Relaxed structures from a DFT study of a Si dangling bond (backed by two Si and one O) near the interface of Hf0.5Zr0.5O2/SiO2 on Si(001)

They can include metastable forms and reference structures, such as a clean host or a free molecule. Learned potentials proposed many of the starting structures, and made any amorphous part.

A periodic cell (H7Hf34O260Si244Zr32, charge -1), relaxed in HSE06:
577
Lattice="10.8885 10.8885 0 -10.8885 10.8885 0 1.0861 -0.355 38.0228" pbc="T T T"
O -2.56 8.107 0.212
O -8.03 13.61 0.153
O 2.858 13.609 0.153
O -2.561 18.996 0.21
Si -1.419 9.263 0.274
Si -6.854 14.734 0.298
Si 4.034 14.733 0.298
Si -1.421 20.151 0.272
Si 1.601 1.723 0.426
Si 2.014 7.052 0.385
Si -6.775 9.387 0.442
Si 4.113 9.386 0.441
Si 1.601 12.61 0.425
Si 2.013 17.941 0.385
Si -3.676 6.968 0.508
Si -3.678 17.857 0.506
Si -1.707 3.57 0.629
Si -3.379 12.681 0.59
Si 7.509 12.681 0.59
Si -1.707 14.458 0.628
Si 0.25 8.145 1.556
Si -8.055 10.94 1.634
Si 2.834 10.939 1.633
Si 0.249 19.034 1.555
Si 3.03 5.456 1.727
Si -2.403 10.9 1.724
Si 8.486 10.9 1.724
Si -5.214 13.666 1.671
Si 5.675 13.666 1.671
Si 3.029 16.345 1.726
Si -2.572 5.383 1.814
Si -5.247 8.188 1.758
Si 5.642 8.188 1.757
Si -2.573 16.271 1.812
Si 0.108 2.757 1.862
Si 0.107 13.645 1.86
Si -1.095 6.792 3.007
Si -9.357 9.532 3.009
Si 1.532 9.532 3.009
Si -6.614 12.266 2.991
Si 4.274 12.265 2.99
Si -1.098 17.681 3.004
Si 1.563 4.155 3.077
Si -6.543 6.796 3.135
Si 4.346 6.797 3.135
Si -3.85 9.567 3.058
Si 7.038 9.568 3.057
Si 1.562 15.042 3.075
Si -1.101 1.289 3.199
Si -3.961 4.106 3.168
Si -1.1 12.177 3.199
Si -3.961 14.995 3.168
Si -2.536 2.706 4.444
Si 0.217 5.486 4.45
Si -7.973 8.188 4.393
Si -2.478 8.162 4.381
Si 2.916 8.188 4.394
Si -5.255 10.913 4.393
Si 5.634 10.913 4.393
Si -7.957 13.627 4.388
Si -2.536 13.594 4.444
Si 2.931 13.626 4.387
Si 0.214 16.373 4.444
Si -2.479 19.051 4.379
Si -5.242 5.465 4.546
Si -10.629 10.835 4.505
Si 0.26 10.834 4.504
Si -5.242 16.353 4.546
Si -1.153 4.09 5.781
Si 4.254 4.081 5.812
Si -3.827 6.833 5.813
Si 1.572 6.844 5.789
Si -6.601 9.542 5.768
Si -1.148 9.495 5.804
Si 4.289 9.542 5.769
Si -9.281 12.26 5.796
Si -3.904 12.251 5.787
Si 1.609 12.258 5.795
Si 6.985 12.25 5.787
Si -1.154 14.979 5.78
Si 4.254 14.968 5.811
Si -3.829 17.723 5.812
Si 1.567 17.73 5.782
Si -1.15 20.385 5.803
Si 0.217 2.73 7.142
Si 2.912 5.471 7.146
Si -5.224 8.191 7.144
Si 5.664 8.191 7.146
Si -2.524 10.884 7.12
Si 8.366 10.887 7.121
Si -5.249 13.616 7.147
Si 0.216 13.616 7.138
Si 5.642 13.617 7.148
Si 2.908 16.36 7.137
Si -2.491 5.449 7.174
Si 0.209 8.156 7.175
Si -7.934 10.906 7.167
Si 2.955 10.905 7.169
Si -2.495 16.337 7.173
Si 0.209 19.044 7.169
Si -1.171 1.364 8.482
Si -3.885 4.082 8.506
Si 1.561 4.118 8.502
Si -6.597 6.808 8.489
Si -1.14 6.806 8.549
Si 4.296 6.811 8.499
Si -9.318 9.528 8.501
Si -3.857 9.545 8.509
Si 1.575 9.528 8.506
Si 7.029 9.549 8.509
Si -1.169 12.249 8.48
Si -6.575 12.269 8.532
Si 4.318 12.267 8.532
Si -3.89 14.972 8.505
Si 1.564 15.002 8.496
Si -1.143 17.697 8.544
Si 2.953 2.785 9.848
Si 0.167 10.863 9.835
Si 11.062 10.872 9.831
Si 2.957 13.673 9.847
Si 0.214 5.444 9.903
Si 5.642 5.444 9.871
Si -5.242 5.451 9.859
Si -7.933 8.183 9.859
Si -2.521 8.176 9.888
Si 2.95 8.177 9.87
Si 8.369 8.182 9.889
Si -5.192 10.912 9.874
Si 5.699 10.915 9.881
Si -2.539 13.595 9.857
Si 8.359 13.605 9.866
Si 0.213 16.332 9.892
Si 1.554 1.386 11.081
Si 1.563 12.263 11.075
Si -1.198 4.089 11.217
Si -3.902 6.81 11.22
Si 1.588 6.823 11.239
Si 6.985 6.819 11.222
Si -6.532 9.534 11.202
Si 4.357 9.533 11.203
Si -1.201 14.973 11.198
Si 1.59 17.713 11.221
Si 4.304 4.113 11.288
Si -1.175 9.53 11.278
Si 9.708 9.55 11.272
Si -3.859 12.248 11.291
Si 7.034 12.254 11.294
Si 4.324 14.997 11.276
Si -7.919 10.98 12.396
Si 2.966 10.969 12.409
Si 0.175 13.54 12.435
Si 0.199 2.678 12.454
Si -2.537 5.487 12.581
Si 2.942 5.5 12.634
Si -5.2 8.183 12.631
Si 0.203 8.154 12.602
Si 5.68 8.179 12.643
Si -2.55 16.354 12.573
Si 2.973 16.411 12.609
Si 0.225 19.071 12.579
Si -2.558 10.845 12.698
Si 8.343 10.869 12.713
Si -5.216 13.618 12.656
Si 5.691 13.629 12.67
Si -9.218 9.616 13.745
Si 1.664 9.594 13.744
Si 1.536 14.933 13.702
Si 1.447 4.123 13.774
Si -6.626 12.22 13.928
Si -1.102 12.207 13.929
Si 4.284 12.206 13.922
Si 9.795 12.244 13.937
Si -1.157 17.711 13.924
Si -3.849 4.133 14.027
Si -1.093 6.737 13.961
Si -3.878 15.014 14.021
Si -6.626 6.928 14.054
Si 4.243 6.918 14.052
Si 7.008 9.488 14.148
Si -3.87 9.467 14.154
Si 2.598 2.565 15.046
Si 2.626 13.408 15.061
Si 0.045 16.071 15.055
Si 0.567 0.208 15.16
Si -2.116 3.022 15.217
Si -7.6 8.79 15.212
Si 3.28 8.777 15.221
Si -5.783 10.414 15.212
Si 5.098 10.405 15.226
Si 0.569 11.071 15.162
Si -2.163 13.861 15.181
Si -5.015 5.771 15.312
Si 5.856 5.774 15.313
Si 0.176 5.311 15.35
Si -2.603 7.818 15.442
Si 8.243 7.853 15.462
O 1.574 1.409 15.597
O 1.564 12.289 15.597
O -1.034 4.121 15.726
O -1.048 14.978 15.662
O -3.817 6.775 15.768
O 7.068 6.77 15.765
H 0.827 16.694 16.144
O 3.071 3.315 16.415
O 3.05 14.218 16.407
O -2.715 13.104 16.523
O 8.176 13.112 16.525
O 0.332 10.262 16.572
H -5.511 10.834 16.617
H 5.382 10.839 16.624
O 0.332 21.159 16.565
O 5.144 5.405 16.732
O 2.521 8.685 16.703
O 5.14 16.293 16.726
O 2.509 19.564 16.688
O -1.963 8.093 16.95
O -1.974 18.996 16.953
Si 1.301 9.372 17.539
Si 1.303 20.273 17.53
O -4.407 14.444 17.942
O 6.49 14.456 17.949
Si 2.596 3.391 17.951
Si -3.017 13.625 18.019
Si 7.876 13.622 18.023
Si 2.592 14.287 17.952
O -0.84 16.833 18.004
O 1.078 3.98 18.109
Si 5.317 4.656 18.137
O -0.864 5.931 18.061
O 1.076 14.898 18.085
Si 5.322 15.55 18.134
Si -1.085 7.526 18.195
O 0.35 8.268 18.238
Si -1.087 18.423 18.193
O 0.349 19.161 18.217
O -1.654 3.48 18.538
O -1.657 14.394 18.501
O 3.831 4.216 18.639
O -8.216 12.804 18.589
O 2.654 12.811 18.581
O 3.832 15.106 18.63
Si -0.379 15.411 18.642
Si -0.375 4.503 18.653
O -8.911 10.273 18.706
O 1.972 10.276 18.709
O -3.392 12.411 18.992
O 7.472 12.405 18.987
O -4.966 5.595 19.32
O 5.933 5.584 19.319
Si -8.821 11.663 19.532
Si 2.059 11.665 19.53
O -1.857 7.793 19.638
O -1.852 18.663 19.637
O 0.562 1.265 19.918
O 0.555 12.159 19.914
O -4.236 10.116 20.006
O 6.654 10.108 20.005
O -0.15 4.734 20.237
O -0.167 15.645 20.222
Si -3.357 11.466 20.284
Si 7.529 11.463 20.279
O -1.77 11.153 20.502
O 9.118 11.157 20.488
Si -4.519 5.226 20.831
Si -4.517 16.11 20.833
O -7.957 11.502 20.886
O 2.928 11.512 20.881
Si -0.5 1.041 21.084
O -3.071 4.591 21.122
Si -0.499 11.93 21.087
O -3.068 15.475 21.124
Si -1.682 8.02 21.232
Si -1.678 18.905 21.233
Hf -4.888 8.825 21.321
Hf 6 8.823 21.325
O -4.537 6.697 21.534
O 6.355 6.694 21.532
O -5.606 15.078 21.483
O 5.282 15.079 21.48
O -0.515 8.975 21.635
O -0.509 19.86 21.621
O 3.26 5.79 21.723
O -3.824 12.137 21.669
O 7.067 12.128 21.669
O 3.262 16.681 21.722
Zr -1.163 4.492 21.83
Zr -1.161 15.382 21.834
O -0.855 2.425 21.924
O 4.155 8.265 21.948
O -0.852 13.318 21.922
O -6.733 8.268 21.952
O -3.03 8.591 22.046
O 7.862 8.59 22.044
O -1.555 6.616 22.093
O -1.552 17.504 22.096
O 2.854 3.181 22.212
Si 3.894 4.397 22.243
O 1.562 7.72 22.203
O 2.853 14.072 22.21
Si 3.894 15.287 22.242
O 1.563 18.608 22.203
O 0.152 0.302 22.375
Si 3.026 7.215 22.428
O 0.162 11.196 22.376
Si 3.027 18.104 22.43
O -5.449 10.277 22.62
O 5.439 10.275 22.62
Hf -7.757 11.96 22.791
Hf 3.13 11.962 22.788
O 0.394 4.813 23.192
Zr 0.699 9.255 23.164
O 0.397 15.702 23.189
Zr 0.699 20.144 23.161
O -8.294 9.999 23.317
O 2.598 10.001 23.314
Zr -3.301 6.657 23.359
Zr -3.301 17.545 23.361
Hf -4.304 11.77 23.561
Hf 6.583 11.769 23.561
O -6.007 12.831 23.605
O 4.88 12.83 23.604
O 1.59 1.848 23.764
O 1.594 12.739 23.767
O 3.847 4.619 23.9
O -4.421 5.041 23.875
O 3.847 15.508 23.9
O -4.419 15.929 23.876
Hf -0.451 1.577 23.976
O -2.034 4.901 23.981
Hf -0.448 12.467 23.979
O -2.476 12.892 24.042
O 8.409 12.893 24.042
O -2.031 15.788 23.977
O 3.348 7.228 24.099
O -5.006 7.63 24.108
O 5.882 7.63 24.105
O 3.347 18.116 24.1
Hf 1.847 3.854 24.221
Zr -6.44 9.223 24.169
Zr 4.446 9.224 24.17
Hf 1.849 14.744 24.223
O 0.584 7.856 24.723
O 0.583 18.745 24.721
Zr -0.461 6.049 24.779
O -2.166 7.467 24.832
O -0.255 10.665 24.795
O 10.631 10.664 24.794
Zr -0.461 16.938 24.78
O -2.166 18.355 24.833
O -4.646 10.187 24.941
O 6.242 10.186 24.941
Hf 5.041 5.947 25.043
Hf 5.042 16.836 25.044
O -7.175 11.234 25.134
O 3.714 11.232 25.136
Zr -3.377 14.53 25.073
Zr 7.511 14.532 25.072
O 0.114 3.087 25.309
O 0.114 13.978 25.309
O 1.386 5.503 25.501
O 1.386 16.393 25.501
O -4.317 12.602 25.563
O 6.57 12.601 25.564
Zr -6.353 13.105 25.764
Zr 4.536 13.104 25.765
O 2.706 3.033 25.949
O 2.706 13.923 25.951
O -5.301 14.933 25.988
O 5.587 14.933 25.988
Hf 2.151 7.339 26.068
O -7.184 8.791 26.082
O 3.704 8.79 26.082
Hf 2.152 18.229 26.068
O -4.184 6.291 26.384
O 6.703 6.292 26.384
O 3.761 6.062 26.571
O -2.26 9.772 26.585
O 8.628 9.771 26.585
O 3.761 16.951 26.572
O -1.099 6.019 26.66
O -1.099 16.907 26.659
Hf -2.582 7.596 26.838
Hf 8.306 7.597 26.839
Hf -0.35 10.462 26.841
Hf 10.539 10.462 26.84
Zr -4.054 10.657 26.809
Zr 6.834 10.657 26.809
O 1.468 0.797 26.927
O 1.273 9.141 26.938
O 1.468 11.686 26.928
O 1.274 20.029 26.936
O -2.901 3.766 26.973
Zr -7.859 10.49 26.972
Zr 3.029 10.489 26.974
O -2.9 14.656 26.973
O -0.945 1.487 27.125
O -0.945 12.376 27.124
Hf 0.931 2.736 27.21
Hf 0.932 13.625 27.212
O -6.176 11.806 27.401
O 4.712 11.806 27.403
O -4.361 8.825 27.627
O 6.527 8.826 27.627
Zr -4.388 4.942 27.952
Zr -4.389 15.831 27.952
O 1.898 6.893 28.111
O -0.924 7.934 28.106
O 1.899 17.782 28.111
O -0.924 18.822 28.105
O -3.613 12.05 28.232
O 7.275 12.05 28.233
O -0.497 3.939 28.265
O -0.497 14.828 28.265
O 2.246 3.781 28.392
O 2.246 14.67 28.393
Hf -2.011 13.414 28.458
Hf 8.877 13.414 28.458
O -5.976 14.573 28.522
O 4.913 14.573 28.522
Zr 3.357 5.49 28.562
O -2.861 6.188 28.607
Zr 3.357 16.379 28.562
O -2.862 17.077 28.607
Hf -0.929 5.88 28.819
Hf -0.929 16.769 28.82
O -5.682 6.422 28.916
O 5.206 6.423 28.915
O -0.271 10.346 28.933
O 10.617 10.345 28.932
O -8.115 9.719 28.956
O 2.773 9.718 28.958
Zr 0.821 8.529 29.054
Zr 0.822 19.417 29.054
Zr -5.281 12.792 29.264
Zr 5.607 12.792 29.264
O 0.915 1.881 29.441
O 0.915 12.77 29.441
Hf -5.109 8.35 29.461
Hf 5.78 8.35 29.461
O -3.591 14.367 29.481
O 7.298 14.366 29.481
O -5.48 10.48 29.702
O 5.408 10.48 29.703
O -7.149 12.405 29.964
O 3.739 12.405 29.964
O 0.181 6.947 30.194
O 0.181 17.835 30.194
Hf 2.358 2.974 30.28
O -1.636 12.771 30.342
O 9.253 12.771 30.342
Hf 2.358 13.863 30.281
O 2.901 5.105 30.447
O 2.902 15.994 30.448
O -3.506 8.227 30.461
O 7.382 8.226 30.461
Hf -7.271 10.376 30.593
Hf 3.617 10.376 30.594
Zr -0.004 11.387 30.658
Zr 10.885 11.387 30.658
O -1.336 4.667 30.828
O -1.337 15.556 30.828
O -6.458 8.494 30.978
O 4.43 8.494 30.978
O 0.892 9.37 30.969
O 0.893 20.259 30.968
O -5.041 13.405 31.33
O 5.848 13.406 31.33
Zr -2.967 14.148 31.486
Zr 7.922 14.147 31.486
O 1.972 0.862 31.679
O 1.062 3.697 31.733
O 1.971 11.75 31.68
O 1.062 14.585 31.733
Si -0.301 4.508 32.047
Si -3.166 8.429 32.023
Si 7.722 8.429 32.023
Si -0.302 15.397 32.046
O 3.508 3.388 32.145
O 3.508 14.276 32.146
O -3.801 4.955 32.176
Hf 0.281 7.873 32.227
O -3.802 15.844 32.174
Hf 0.28 18.762 32.226
O 2.41 7.223 32.339
O -1.706 7.871 32.278
O 2.41 18.112 32.339
O -1.707 18.759 32.278
O -3.409 9.976 32.398
O 7.479 9.976 32.398
O -1.001 11.02 32.373
O 9.888 11.019 32.372
Zr 2.521 5.194 32.553
Si -6.056 13.498 32.602
Si 4.833 13.498 32.602
Zr 2.52 16.082 32.553
O 0.351 5.825 32.699
O -3.073 12.615 32.717
O 7.816 12.615 32.717
O 0.351 16.713 32.699
O -7.663 9.853 32.773
O 3.225 9.853 32.773
O -4.362 7.618 32.854
O 6.525 7.617 32.854
O 4.754 5.976 33.047
Hf -6.817 7.969 33.038
Hf 4.072 7.969 33.038
Si -2.472 11.157 33.017
Si 8.417 11.156 33.017
O -6.621 12.018 32.977
O 4.267 12.018 32.977
O 4.755 16.865 33.047
Si -8.13 11.375 33.072
Si 2.758 11.375 33.072
O -1.096 3.605 33.169
Si -4.489 5.969 33.194
Si 6.399 5.968 33.193
O -1.097 14.494 33.168
O -5.457 14.212 33.939
O 5.431 14.212 33.939
O 0.304 8.724 34.019
O 0.304 19.612 34.018
O 1.935 0.792 34.391
O 1.935 11.68 34.391
O 2.452 5.243 34.506
O 2.453 16.132 34.506
O -3.682 5.859 34.604
O -2.627 10.974 34.637
O 8.262 10.974 34.637
O -3.682 16.747 34.602
Si -0.886 3.447 34.827
Si -0.886 14.336 34.826
O 3.43 7.652 34.898
O 3.43 18.542 34.898
O 0.636 2.888 35.175
O 0.636 13.777 35.175
O -1.612 7.469 35.34
O -2.079 13.402 35.343
O 8.81 13.403 35.343
O -1.613 18.357 35.339
O 3.493 2.54 35.422
O -1.243 4.916 35.383
O 3.493 13.428 35.422
O -1.244 15.804 35.383
Si 1.968 1.951 35.536
Si 2.463 6.495 35.532
Si -0.123 8.152 35.456
Si 1.967 12.839 35.535
Si -5.772 13.692 35.468
Si 5.117 13.691 35.468
Si 2.463 17.384 35.532
Si -0.124 19.041 35.455
Si -2.388 6.069 35.575
O -4.676 12.477 35.606
O 6.213 12.476 35.606
Si -2.388 16.957 35.574
Si -3.066 12.148 35.656
Si 7.822 12.148 35.655
O 0.956 7.008 35.819
O 0.955 17.896 35.819
O -0.077 9.229 36.699
O -5.449 14.691 36.715
O 5.44 14.691 36.715
O -0.077 20.117 36.698
O 1.886 1.254 36.994
O 2.889 5.923 36.99
O 1.885 12.142 36.993
O 2.889 16.813 36.99
O -3.01 6.006 37.07
O -3.012 16.895 37.069
O -2.729 11.697 37.156
O 8.16 11.697 37.156
H -0.15 3.635 37.317
H -5.044 9.605 37.253
H 5.846 9.602 37.252
H -0.15 14.522 37.316
O -6.774 7.904 37.987
O 4.115 7.902 37.987
